Relaxed crystal structures

LuNi4Sn (F-43m), relaxed in r2SCAN:
{"group": "F-43m", "cell": {"a": 6.927}, "sites": [["Lu", "4a", 0, 0, 0], ["Sn", "4c", 0.25, 0.25, 0.25], ["Ni", "16e", 0.6247, 0.6247, 0.6247]]}

LuPdBi (F-43m), relaxed in r2SCAN:
{"group": "F-43m", "cell": {"a": 6.606}, "sites": [["Lu", "4a", 0, 0, 0], ["Bi", "4b", 0.5, 0.5, 0.5], ["Pd", "4c", 0.25, 0.25, 0.25]]}

LuRhPdBi (F-43m), relaxed in r2SCAN:
{"group": "F-43m", "cell": {"a": 6.742}, "sites": [["Lu", "4a", 0, 0, 0], ["Bi", "4b", 0.5, 0.5, 0.5], ["Pd", "4c", 0.25, 0.25, 0.25], ["Rh", "4d", 0.75, 0.75, 0.75]]}

LuPd2Bi (Fm-3m), relaxed in r2SCAN:
{"group": "Fm-3m", "cell": {"a": 6.818}, "sites": [["Lu", "4a", 0, 0, 0], ["Pd", "8c", 0.25, 0.25, 0.25], ["Bi", "4b", 0.5, 0.5, 0.5]]}

LuRhPdSn (F-43m), relaxed in r2SCAN:
{"group": "F-43m", "cell": {"a": 6.598}, "sites": [["Lu", "4a", 0, 0, 0], ["Sn", "4b", 0.5, 0.5, 0.5], ["Pd", "4c", 0.25, 0.25, 0.25], ["Rh", "4d", 0.75, 0.75, 0.75]]}

LuRuRhSn (F-43m), relaxed in r2SCAN:
{"group": "F-43m", "cell": {"a": 6.497}, "sites": [["Lu", "4a", 0, 0, 0], ["Sn", "4b", 0.5, 0.5, 0.5], ["Ru", "4c", 0.25, 0.25, 0.25], ["Rh", "4d", 0.75, 0.75, 0.75]]}

LuCoRuSn (F-43m), relaxed in r2SCAN:
{"group": "F-43m", "cell": {"a": 6.429}, "sites": [["Lu", "4a", 0, 0, 0], ["Sn", "4b", 0.5, 0.5, 0.5], ["Ru", "4c", 0.25, 0.25, 0.25], ["Co", "4d", 0.75, 0.75, 0.75]]}

LuCoRuSn (F-43m), no spin, relaxed in r2SCAN:
{"group": "F-43m", "cell": {"a": 6.393}, "sites": [["Lu", "4a", 0, 0, 0], ["Sn", "4b", 0.5, 0.5, 0.5], ["Ru", "4c", 0.25, 0.25, 0.25], ["Co", "4d", 0.75, 0.75, 0.75]]}

LuMgNi4 (F-43m), relaxed in r2SCAN:
{"group": "F-43m", "cell": {"a": 6.875}, "sites": [["Lu", "4a", 0, 0, 0], ["Mg", "4c", 0.25, 0.25, 0.25], ["Ni", "16e", 0.624, 0.624, 0.624]]}

LuMgRhSn (F-43m), relaxed in r2SCAN:
{"group": "F-43m", "cell": {"a": 6.683}, "sites": [["Lu", "4a", 0, 0, 0], ["Sn", "4b", 0.5, 0.5, 0.5], ["Mg", "4c", 0.25, 0.25, 0.25], ["Rh", "4d", 0.75, 0.75, 0.75]]}

LuMgRuBi (F-43m), relaxed in r2SCAN:
{"group": "F-43m", "cell": {"a": 6.804}, "sites": [["Lu", "4a", 0, 0, 0], ["Bi", "4b", 0.5, 0.5, 0.5], ["Mg", "4c", 0.25, 0.25, 0.25], ["Ru", "4d", 0.75, 0.75, 0.75]]}

LuRuIrSn (F-43m), relaxed in r2SCAN:
{"group": "F-43m", "cell": {"a": 6.508}, "sites": [["Lu", "4a", 0, 0, 0], ["Sn", "4b", 0.5, 0.5, 0.5], ["Ru", "4c", 0.25, 0.25, 0.25], ["Ir", "4d", 0.75, 0.75, 0.75]]}

LuCu4In (F-43m), relaxed in r2SCAN:
{"group": "F-43m", "cell": {"a": 7.106}, "sites": [["Lu", "4a", 0, 0, 0], ["In", "4c", 0.25, 0.25, 0.25], ["Cu", "16e", 0.6248, 0.6248, 0.6248]]}
